Relaxed surfaces of In3GaN4 (I-42m)

Miller indices refer to the conventional cell with roughly a = 4.9 Å, c = 9.7 Å. A slab's termination, or an adsorbate's site, needn't be the most stable one. Unless it was free, the lattice is the bulk crystal's, which may come from another functional.

A (110) slab (3 Ga, 9 In and 12 N atoms), relaxed in r2SCAN+rVV10 with the first 8 atoms held:
24
Lattice="5.9378 0 0 -1.9524 5.6076 0 0 0 23.0639" pbc="T T F"
In 0 0 10.61
N 1.994 0.846 10.61
Ga 1.993 2.804 10.61
N 3.842 3.446 10.61
N 1.067 3.462 12.205
In 2.969 0 12.33
In -0.976 2.804 12.33
N 5.012 0.658 12.454
N 1.833 0.656 7.119
N 3.968 3.661 7.119
In 2.152 2.69 7.32
Ga -1.77 5.478 7.436
N 4.985 0.677 8.757
In -0.97 2.81 8.838
In 1.013 5.599 8.838
N 1.05 3.473 9.013
Ga 5.933 0.004 14.089
N 1.842 0.648 14.081
In 2.006 2.795 14.073
N 3.979 3.655 14.081
In -0.807 2.703 15.626
In 1.168 5.481 15.626
N 5.021 0.652 15.669
N 1.083 3.451 15.919

A (102) slab (6 Ga, 18 In and 24 N atoms), relaxed in r2SCAN+rVV10:
48
Lattice="4.8645 0 0 0 13.7243 0 0 0 23.1473" pbc="T T F"
N 3.622 6.861 7.139
N 3.546 10.426 7.238
N 3.783 3.391 7.335
N 3.489 13.593 7.29
In 2.597 1.71 7.449
In 2.608 5.088 7.444
In 2.589 8.617 7.417
Ga 2.629 11.992 7.591
In 4.853 0 8.941
In 4.829 6.841 8.938
N 1.246 11.999 8.918
N 1.103 1.821 8.987
Ga 4.839 3.406 8.969
N 1.084 5.011 8.976
In 4.845 10.271 8.955
N 1.247 8.546 9.1
N 3.699 3.418 10.599
In 2.401 1.683 10.745
In 2.389 5.125 10.723
N 3.53 6.949 10.69
Ga 2.396 8.547 10.724
N 3.518 10.151 10.703
In 2.403 11.991 10.764
N 3.718 13.691 10.819
N 1.286 8.55 12.328
In 4.822 3.392 12.425
In 4.834 6.834 12.402
In 4.835 10.25 12.384
N 1.085 12.09 12.444
Ga 4.828 13.694 12.424
N 1.098 1.568 12.457
N 1.267 5.099 12.548
N 3.68 13.695 14.047
In 2.397 1.676 14.209
N 3.516 3.506 14.171
Ga 2.406 5.111 14.179
N 3.536 6.696 14.16
In 2.421 8.517 14.206
N 3.678 10.242 14.229
In 2.413 11.97 14.193
Ga 0.197 10.249 15.556
In 0.175 3.429 15.704
In 0.165 6.807 15.698
In 0.157 13.625 15.731
N 1.351 5.126 15.812
N 1.056 8.648 15.858
N 1.114 11.815 15.909
N 1.19 1.656 16.008

A (111) slab (7 Ga, 21 In and 28 N atoms), relaxed in r2SCAN+rVV10 with the first 20 atoms held:
56
Lattice="6.8795 0 0 -3.4398 10.2729 0 0 0 25.2541" pbc="T T F"
N 0 2.956 10.724
N 3.44 2.873 10.959
In 0 9.121 11.221
Ga 3.44 9.121 11.221
N -1.844 10.191 11.602
N 1.844 10.191 11.602
In -1.72 6.265 12.032
In 1.72 6.265 12.032
N 3.44 7.517 12.345
N 0 7.434 12.579
In 0 3.409 12.842
Ga 3.44 3.409 12.842
N 1.844 4.479 13.222
N 5.035 4.479 13.222
In 1.72 0.553 13.652
In 5.16 0.553 13.652
N 3.44 1.805 13.965
N 0 1.721 14.2
Ga 0 7.969 14.463
In 3.44 7.969 14.463
In 1.723 3.02 7.393
In 5.156 3.02 7.393
N 3.44 4.147 7.482
In 3.44 10.085 7.597
N 0 4.099 7.676
Ga 3.44 0.168 8.27
N 1.788 1.048 8.265
N 5.091 1.048 8.265
In -1.741 7.453 8.861
In 1.741 7.453 8.861
N 0 8.663 8.956
N 3.44 8.608 9.306
Ga 0 4.553 9.567
In 3.44 4.56 9.616
N -1.588 5.648 9.913
N 1.588 5.648 9.913
In 1.696 1.7 10.434
In 5.183 1.7 10.434
N -1.6 9.014 14.808
N 1.6 9.014 14.808
In 1.701 5.053 15.337
In 5.178 5.053 15.337
N 0 6.335 15.513
N 3.44 6.221 15.747
Ga 0 2.243 16.155
In 3.44 2.261 16.22
N 1.593 3.257 16.366
N 5.287 3.257 16.366
N 0 0.542 16.979
In -1.739 9.64 17.012
In 1.739 9.64 17.012
N 3.44 0.441 17.233
Ga 3.44 7.046 17.477
In 0 7.01 17.586
N -1.845 7.751 18.065
N 1.845 7.751 18.065

A (112) slab (4 Ga, 12 In and 16 N atoms), relaxed in r2SCAN+rVV10 with the first 16 atoms held:
32
Lattice="5.9378 0 0 0 6.8795 0 0 0 23.5969" pbc="T T F"
In 1.952 0 9.974
In 4.921 1.72 9.974
Ga 1.952 3.44 9.974
In 4.921 5.16 9.974
N 2.878 1.844 10.632
N 0.103 3.44 10.616
N 2.878 5.035 10.632
N 5.896 0 10.819
Ga 5.898 0 12.778
In 2.929 1.72 12.778
In 5.898 3.44 12.778
In 2.929 5.16 12.778
N 4.048 0 13.42
N 0.885 1.595 13.435
N 0.885 5.284 13.435
N 3.904 3.44 13.623
In 3.866 3.44 6.861
In 1.006 1.783 7.117
In 1.006 5.096 7.117
Ga 3.97 0 7.496
N 2.085 0 7.679
N 4.887 1.621 7.719
N 4.887 5.259 7.719
N 1.982 3.44 8.031
Ga 3.91 3.44 15.628
In 3.916 0 15.695
In 0.92 1.739 15.683
In 0.92 5.141 15.683
N 2.066 3.44 15.979
N 4.819 1.846 16.069
N 4.819 5.034 16.069
N 1.904 0 16.197
